Relaxed surfaces of Rh6Al4InSn (Amm2)

Miller indices refer to the conventional cell with roughly a = 5.9 Å, b = 3.0 Å, c = 20.1 Å. A slab's termination, or an adsorbate's site, needn't be the most stable one. Unless it was free, the lattice is the bulk crystal's, which may come from another functional.

A (001) slab (4 Al, 1 In, 6 Rh and 1 Sn atoms), relaxed in RPBE with the first 7 atoms held:
12
Lattice="3.0516 0 0 0 5.9435 0 0 0 24.067" pbc="T T F"
In 0 0 6.053
Rh 1.526 1.51 7.816
Rh 1.526 4.433 7.816
Al 0 0 9.223
Al 0 2.972 9.228
Rh 1.526 1.481 10.782
Rh 1.526 4.463 10.782
Al 0 0 12.294
Al 0 2.972 12.34
Rh 1.526 1.447 13.759
Rh 1.526 4.496 13.759
Sn 0 2.972 15.477

A (001) slab (4 Al, 1 In, 6 Rh and 1 Sn atoms), relaxed in RPBE with the first 7 atoms held:
12
Lattice="3.0516 0 0 0 5.9435 0 0 0 24.067" pbc="T T F"
Sn 0 2.972 6.077
Rh 1.526 1.463 7.803
Rh 1.526 4.48 7.803
Al 0 0 9.216
Al 0 2.972 9.263
Rh 1.526 1.481 10.785
Rh 1.526 4.463 10.785
Al 0 2.972 12.34
Al 0 0 12.35
Rh 1.526 1.511 13.754
Rh 1.526 4.432 13.754
In 0 0 15.515

A (001) slab with CO added as an adsorbate (8 Al, 1 C, 2 In, 1 O, 12 Rh and 2 Sn atoms), relaxed in RPBE with the first 14 atoms held:
26
Lattice="-6.1033 0 0 -3.0516 -5.9435 0 0 0 24.067" pbc="T T F"
In -3.052 0 6.053
In 0 0 6.053
Rh -7.629 -4.433 7.816
Rh -4.577 -4.433 7.816
Rh -4.577 -1.51 7.816
Rh -1.526 -1.51 7.816
Al -6.103 -2.972 9.228
Al -3.052 -2.972 9.228
Al -3.052 0 9.223
Al 0 0 9.223
Rh -7.629 -4.463 10.782
Rh -4.577 -4.463 10.782
Rh -4.577 -1.481 10.782
Rh -1.526 -1.481 10.782
Al -6.103 -2.972 12.334
Al -3.052 -2.972 12.334
Al -6.081 0 12.296
Al -3.073 0 12.297
Rh -4.575 -4.557 13.846
Rh -7.629 -4.425 13.755
Rh -4.578 -1.519 13.755
Rh -1.524 -1.387 13.846
C -1.511 0 15.361
Sn -6.103 -2.977 15.633
Sn -3.051 -2.967 15.632
O -1.499 -0.003 16.55

A (001) slab with CO added as an adsorbate (8 Al, 1 C, 2 In, 1 O, 12 Rh and 2 Sn atoms), relaxed in RPBE with the first 14 atoms held:
26
Lattice="-6.1033 0 0 -3.0516 -5.9435 0 0 0 24.067" pbc="T T F"
Sn -6.103 -2.972 6.077
Sn -3.052 -2.972 6.077
Rh -7.629 -4.48 7.803
Rh -4.577 -4.48 7.803
Rh -4.577 -1.463 7.803
Rh -1.526 -1.463 7.803
Al -3.052 0 9.216
Al 0 0 9.216
Al -6.103 -2.972 9.263
Al -3.052 -2.972 9.263
Rh -7.629 -4.463 10.785
Rh -4.577 -4.463 10.785
Rh -4.577 -1.481 10.785
Rh -1.526 -1.481 10.785
Al -6.083 -2.972 12.317
Al -3.071 -2.972 12.319
Al -3.052 0 12.336
Al 0 0 12.336
Rh -4.578 -4.489 13.745
Rh -4.578 -1.453 13.745
Rh -7.627 -4.349 13.85
Rh -1.524 -1.595 13.849
C -7.611 -2.97 15.363
In -3.051 -5.938 15.591
In -3.052 -0.005 15.59
O -7.593 -2.971 16.553
